Relaxed surfaces of Ga2MoO6 (Pbcn)

Miller indices refer to the conventional cell with roughly a = 4.5 Å, b = 16.4 Å, c = 4.9 Å. A slab's termination, or an adsorbate's site, needn't be the most stable one. Unless it was free, the lattice is the bulk crystal's, which may come from another functional.

A (010) slab (8 Ga, 4 Mo and 24 O atoms), relaxed in r2SCAN+rVV10:
36
Lattice="4.4999 0 0 0 4.877 0 0 0 29.84" pbc="T T F"
O 3.384 2.674 7.265
O 1.115 4.642 7.265
Ga 2.25 1.219 7.848
Mo 0 3.658 8.36
O 3.445 0.262 8.786
O 1.055 2.176 8.786
O 3.492 2.782 9.942
O 1.008 4.533 9.942
Ga 0 1.219 10.454
Ga 2.25 3.658 11.088
O 3.253 0.35 11.567
O 1.247 2.089 11.567
O 3.292 2.766 12.814
O 1.208 4.549 12.814
Mo 2.25 1.219 13.054
Ga 0 3.658 13.998
O 3.443 0.446 14.27
O 1.057 1.993 14.27
O 3.443 2.884 15.57
O 1.057 4.431 15.57
Ga 0 1.219 15.842
Mo 2.25 3.658 16.786
O 3.292 0.328 17.026
O 1.208 2.111 17.026
O 3.253 2.788 18.273
O 1.247 4.527 18.273
Ga 2.25 1.219 18.752
Ga 0 3.658 19.386
O 3.492 0.344 19.898
O 1.008 2.095 19.898
O 3.445 2.701 21.054
O 1.055 4.615 21.054
Mo 0 1.219 21.48
Ga 2.25 3.658 21.993
O 3.384 0.235 22.575
O 1.115 2.203 22.575

A (130) slab (24 Ga, 12 Mo and 72 O atoms), relaxed in r2SCAN+rVV10:
108
Lattice="4.877 0 0 0 21.3732 0 0 0 24.2753" pbc="T T F"
O 0.63 2.048 6.437
O 1.808 12.735 6.437
O 0.716 7.793 6.838
O 1.723 18.48 6.838
O 1.726 4.617 6.975
O 0.713 15.304 6.975
Mo 1.409 2.945 7.619
Ga 1.063 6.226 7.576
Mo 1.03 13.631 7.619
Ga 1.376 16.913 7.576
Ga 1.317 9.081 7.896
Ga 1.121 19.768 7.896
O 3.052 9.225 8.049
O 4.264 19.911 8.049
O 2.887 2.051 8.051
O 4.429 12.738 8.051
O 4.289 5.504 8.152
O 3.027 16.19 8.152
O 0.378 2.996 9.132
O 2.06 13.683 9.132
O 2.032 6.545 9.185
O 0.443 10.099 9.162
O 0.407 17.231 9.185
O 1.996 20.786 9.162
Ga 3.69 9.208 9.749
Ga 3.626 19.895 9.749
Ga 3.621 2.171 9.82
Mo 3.631 5.718 9.797
Ga 3.695 12.858 9.82
Mo 3.685 16.405 9.797
O 2.78 4.007 9.944
O 4.535 14.694 9.944
O 4.527 0.506 10.034
O 4.513 7.496 9.958
O 2.789 11.192 10.034
O 2.802 18.183 9.958
O 1.982 1.657 10.765
O 0.268 5.198 10.788
O 2.058 8.867 10.795
O 0.457 12.343 10.765
O 2.171 15.885 10.788
O 0.38 19.553 10.795
Mo 1.264 10.645 10.928
Mo 1.175 21.331 10.928
Ga 1.211 3.556 11.027
Ga 1.227 14.243 11.027
Ga 1.188 7.161 11.055
Ga 1.25 17.847 11.055
O 4.41 2.7 11.626
O 2.76 6.224 11.558
O 4.517 9.847 11.562
O 2.905 13.387 11.626
O 4.556 16.911 11.558
O 2.799 20.534 11.562
O 0.467 0.142 12.65
O 1.972 10.828 12.65
O 2.078 3.682 12.713
O 0.321 7.305 12.717
O 0.36 14.368 12.713
O 2.117 17.991 12.717
Ga 3.627 6.368 13.221
Ga 3.649 9.972 13.248
Ga 3.689 17.055 13.221
Ga 3.666 20.659 13.248
Mo 3.702 2.884 13.347
Mo 3.613 13.571 13.347
O 2.895 1.185 13.51
O 4.497 4.662 13.48
O 2.706 8.33 13.487
O 4.42 11.872 13.51
O 2.819 15.349 13.48
O 4.609 19.017 13.487
O 0.35 2.336 14.241
O 2.088 13.023 14.241
O 2.075 6.033 14.317
O 0.342 9.521 14.331
O 0.364 16.719 14.317
O 2.097 20.208 14.331
Ga 1.256 0.671 14.455
Ga 1.251 4.32 14.526
Mo 1.192 7.81 14.478
Ga 1.182 11.357 14.455
Ga 1.187 15.007 14.526
Mo 1.246 18.497 14.478
O 2.881 3.43 15.113
O 4.47 6.984 15.091
O 2.817 10.533 15.143
O 4.434 14.116 15.113
O 2.845 17.671 15.091
O 4.499 21.219 15.143
O 1.85 8.025 16.124
O 0.588 18.712 16.124
O 1.99 0.791 16.225
O 0.613 4.304 16.226
O 0.448 11.477 16.225
O 1.825 14.991 16.226
Ga 3.756 4.448 16.379
Ga 3.56 15.134 16.379
Ga 3.501 7.303 16.7
Mo 3.847 10.584 16.656
Ga 3.814 17.989 16.7
Mo 3.468 21.271 16.656
O 4.164 8.912 17.301
O 3.151 19.598 17.301
O 3.154 5.735 17.438
O 4.161 16.422 17.438
O 4.247 0.794 17.839
O 3.069 11.481 17.839

A (111) slab (32 Ga, 16 Mo and 96 O atoms), relaxed in r2SCAN+rVV10:
144
Lattice="6.6358 0 0 3.0515 16.8971 0 0 0 27.5738" pbc="T T F"
O 6.516 7.099 6.542
O 2.696 7.608 7.073
O 0.394 0.065 7.37
O 3.21 14.408 7.374
O 7.297 14.641 7.412
O 5.236 9.668 7.608
Mo 7.725 7.018 7.711
Mo 8.733 15.717 7.857
O 1.408 5.262 8.009
Ga 3.868 8.635 7.999
O 3.987 0.208 8.055
Ga 5.176 16.746 8.08
O 5.413 12.599 8.302
O 2.494 9.825 8.546
O 6.809 3.056 8.587
O 3.941 3.028 8.683
Ga 7.098 13.319 8.745
Ga 5.323 10.853 8.934
O 8.806 12.528 8.92
Ga 3.854 13.462 8.922
Ga 2.742 4.482 9.01
Ga 5.391 4.143 9.108
O 4.251 5.577 9.113
O 5.035 15.21 9.104
O 7.129 7.802 9.19
O 1.984 1.202 9.424
Ga 3.942 1.392 9.637
O 8.881 15.428 9.57
O 4.243 8.102 9.775
O 6.957 10.916 9.781
Mo 2.077 10.712 10.027
O 5.82 1.021 10.131
Mo 0.6 2.231 10.186
O 4.014 11.075 10.23
O 1.957 3.704 10.434
O 6.804 13.824 10.503
O 2.239 6.477 10.635
O 5.956 3.648 10.787
O 4.142 13.708 10.801
O 6.748 16.493 10.796
Mo 3.987 6.84 10.999
Mo 5.402 15.228 11.016
Ga 7.339 7.592 11.134
O 5.846 6.39 11.19
O 1.983 9.231 11.182
Ga 8.638 16.234 11.33
O 4.037 16.338 11.512
O 3.84 2.09 11.561
O 8.756 11.93 11.596
O 6.113 9.018 11.808
O 3.911 5.033 11.913
O 1.024 2.109 11.982
Ga 3.986 12.204 11.991
Ga 2.365 4.03 12.227
Ga 7.325 13.044 12.161
Ga 5.743 4.683 12.348
O 5.851 11.794 12.257
O 8.58 14.71 12.399
O 3.766 7.688 12.609
O 0.919 4.991 12.729
O 5.886 14.618 12.678
O 5.586 0.556 12.813
O 3.899 10.404 12.994
O 7.846 7.55 13.077
Ga 2.426 9.183 13.092
Ga 0.858 0.673 13.213
Mo 5.769 10.033 13.202
Mo 4.173 1.785 13.295
O 2.811 0.433 13.469
O 5.49 3.185 13.531
O 7.619 10.281 13.636
O 3.763 13.109 13.746
O 2.873 3.141 13.828
O 5.653 5.969 13.937
O 7.782 13.065 14.042
O 3.824 15.817 14.105
Mo 9.099 14.465 14.279
Mo 7.503 6.216 14.372
Ga 5.778 15.576 14.361
Ga 4.21 7.067 14.482
O 5.425 8.7 14.497
O 2.736 5.846 14.58
O 5.716 11.259 14.845
O 7.685 15.694 14.76
O 0.749 1.632 14.895
O 2.87 8.562 14.964
O 4.692 1.539 15.175
Ga 7.528 11.567 15.225
O 7.421 4.456 15.316
Ga 4.27 12.219 15.347
Ga 5.946 3.206 15.413
Ga 2.649 4.046 15.583
O 5.611 14.141 15.592
O 2.724 11.216 15.661
O 7.159 7.232 15.766
O 4.515 4.32 15.978
O 2.796 14.159 16.013
O 5.65 16.809 16.062
Ga 4.634 0.016 16.244
O 4.653 7.019 16.392
Ga 5.933 8.658 16.44
O 7.425 9.86 16.383
Mo 1.234 1.022 16.558
Mo 2.649 9.41 16.575
O 2.494 2.541 16.772
O 7.316 12.602 16.787
O 9.575 16.654 16.778
O 4.396 9.773 16.939
O 6.467 2.426 17.071
O 4.679 12.546 17.139
O 2.622 5.174 17.343
Mo 6.036 14.019 17.388
O 7.452 15.229 17.443
Mo 4.558 5.538 17.547
O 6.315 5.334 17.792
O 2.392 8.148 17.799
Ga 2.693 14.858 17.937
O 4.39 0.822 18.003
O 4.651 15.048 18.15
O 6.142 8.448 18.384
O 1.601 1.04 18.469
O 2.385 10.673 18.461
Ga 7.881 12.107 18.466
Ga 1.313 5.397 18.64
Ga 3.893 11.768 18.564
Ga 2.782 2.788 18.651
O 4.465 3.721 18.654
Ga 6.174 2.931 18.828
O 2.695 13.222 18.891
O 4.142 6.425 19.028
O 6.462 13.194 18.987
O 1.223 3.65 19.272
O 9.285 16.042 19.519
Ga 4.511 16.401 19.494
Ga 2.768 7.615 19.575
O 5.228 10.988 19.565
Mo 4.539 0.533 19.716
Mo 5.546 9.231 19.863
O 1.4 6.581 19.966
O 5.975 1.609 20.162
O 3.426 1.842 20.2
O 6.242 16.185 20.204
O 3.94 8.642 20.501
O 6.756 9.151 21.032

A (001) slab (24 Ga, 12 Mo and 72 O atoms), relaxed in r2SCAN+rVV10:
108
Lattice="4.4999 0 0 0 16.5703 0 0 0 29.894" pbc="T T F"
O 1.056 6.702 7.043
O 1.194 14.987 7.043
O 3.324 5.379 7.831
O 3.426 13.664 7.831
O 3.526 8.218 8.051
O 3.224 16.503 8.051
Mo 0.023 6.662 8.352
Mo 2.227 14.947 8.352
Ga 4.46 0.687 9.132
Ga 2.289 8.972 9.132
Ga 2.516 4.744 9.341
Ga 4.234 13.029 9.341
O 0.763 4.989 9.453
O 1.487 13.274 9.453
O 1.152 1.99 9.614
O 1.098 10.275 9.614
O 1.213 7.554 9.664
O 1.037 15.839 9.664
O 3.261 3.388 10.337
O 3.489 11.673 10.337
O 3.306 6.115 10.427
O 3.444 14.4 10.427
O 3.365 0.657 10.667
O 3.385 8.942 10.667
Mo 2.132 1.954 11.199
Ga 4.47 4.712 11.242
Mo 0.118 10.239 11.199
Ga 2.28 12.997 11.242
Ga 2.227 7.309 11.374
Ga 0.023 15.594 11.374
O 1.197 3.442 12.017
O 1.053 11.727 12.017
O 1.007 0.724 12.056
O 1.243 9.009 12.056
O 0.965 6.176 12.179
O 1.284 14.461 12.179
O 3.193 2.173 12.829
O 3.557 10.458 12.829
O 3.438 4.958 12.882
O 3.312 13.243 12.882
O 3.279 7.64 13.009
O 3.47 15.925 13.009
Ga 4.403 0.971 13.687
Ga 2.237 3.748 13.687
Ga 2.347 9.257 13.687
Ga 0.013 12.033 13.687
Mo 4.464 6.396 13.793
Mo 2.286 14.681 13.793
O 1.168 7.611 14.499
O 1.081 15.896 14.499
O 1.162 2.122 14.562
O 0.981 4.906 14.57
O 1.088 10.407 14.562
O 1.269 13.191 14.57
O 3.231 3.379 15.324
O 3.412 6.164 15.332
O 3.518 11.664 15.324
O 3.337 14.449 15.332
O 3.418 0.674 15.394
O 3.331 8.959 15.394
Mo 2.214 1.889 16.101
Mo 0.036 10.174 16.101
Ga 4.487 4.537 16.207
Ga 2.153 7.314 16.207
Ga 2.263 12.822 16.207
Ga 0.097 15.599 16.207
O 1.029 0.645 16.885
O 1.22 8.93 16.885
O 1.188 3.327 17.012
O 1.062 11.612 17.012
O 0.943 6.112 17.065
O 1.307 14.397 17.065
O 3.215 2.109 17.714
O 3.534 10.395 17.714
O 3.257 7.561 17.838
O 3.493 15.846 17.838
O 3.447 4.843 17.877
O 3.303 13.129 17.877
Ga 4.477 0.976 18.52
Ga 2.273 9.261 18.52
Ga 2.22 3.573 18.651
Mo 4.382 6.331 18.695
Ga 0.03 11.858 18.651
Mo 2.368 14.616 18.695
O 1.115 7.628 19.227
O 1.135 15.913 19.227
O 1.056 2.17 19.467
O 1.194 10.456 19.467
O 1.011 4.897 19.557
O 1.239 13.182 19.557
O 3.463 0.731 20.23
O 3.287 9.016 20.23
O 3.402 6.295 20.28
O 3.348 14.58 20.28
O 3.013 3.296 20.441
O 3.737 11.581 20.441
Ga 0.266 3.541 20.553
Ga 1.984 11.826 20.553
Ga 2.21 7.598 20.762
Ga 0.039 15.883 20.762
Mo 2.273 1.623 21.542
Mo 4.476 9.909 21.542
O 1.276 0.067 21.843
O 0.974 8.352 21.843
O 1.074 2.906 22.063
O 1.176 11.191 22.063
O 3.306 1.584 22.851
O 3.444 9.869 22.851

A (010) slab (16 Ga, 8 Mo and 48 O atoms), relaxed in r2SCAN+rVV10 with the first 42 atoms held:
72
Lattice="4.4999 0 0 0 4.877 0 0 0 46.4103" pbc="T T F"
Ga 0 3.658 14.01
O 3.443 0.452 14.265
O 1.056 1.987 14.265
O 3.443 2.89 15.575
O 1.056 4.425 15.575
Ga 0 1.219 15.83
Mo 2.25 3.658 16.801
O 3.286 0.342 17.021
O 1.214 2.097 17.021
O 3.266 2.804 18.275
O 1.234 4.512 18.275
Ga 2.25 1.219 18.677
Ga 0 3.658 19.448
O 3.483 0.365 19.85
O 1.016 2.073 19.85
O 3.464 2.78 21.105
O 1.036 4.535 21.105
Mo 0 1.219 21.324
Ga 2.25 3.658 22.295
O 3.306 0.452 22.55
O 1.193 1.987 22.55
O 3.306 2.89 23.86
O 1.193 4.425 23.86
Ga 2.25 1.219 24.115
Mo 0 3.658 25.086
O 3.464 0.342 25.306
O 1.036 2.097 25.306
O 3.483 2.804 26.561
O 1.016 4.512 26.561
Ga 0 1.219 26.962
Ga 2.25 3.658 27.733
O 3.266 0.365 28.135
O 1.234 2.073 28.135
O 3.286 2.78 29.39
O 1.214 4.535 29.39
Mo 2.25 1.219 29.609
Ga 0 3.658 30.581
O 3.443 0.452 30.835
O 1.056 1.987 30.835
O 3.443 2.89 32.145
O 1.056 4.425 32.145
Ga 0 1.219 32.4
O 3.384 2.674 7.265
O 1.116 4.642 7.265
Ga 2.25 1.219 7.846
Mo 0 3.658 8.36
O 3.445 0.263 8.784
O 1.055 2.176 8.784
O 3.492 2.783 9.942
O 1.008 4.533 9.942
Ga 0 1.219 10.45
Ga 2.25 3.658 11.088
O 3.253 0.35 11.562
O 1.247 2.089 11.562
O 3.293 2.768 12.817
O 1.207 4.547 12.817
Mo 2.25 1.219 13.047
Mo 2.25 3.658 33.364
O 3.293 0.33 33.594
O 1.207 2.108 33.594
O 3.253 2.788 34.848
O 1.247 4.527 34.848
Ga 2.25 1.219 35.322
Ga 0 3.658 35.96
O 3.492 0.344 36.469
O 1.008 2.094 36.469
O 3.445 2.701 37.626
O 1.055 4.614 37.626
Mo 0 1.219 38.05
Ga 2.25 3.658 38.564
O 3.384 0.235 39.146
O 1.116 2.203 39.146
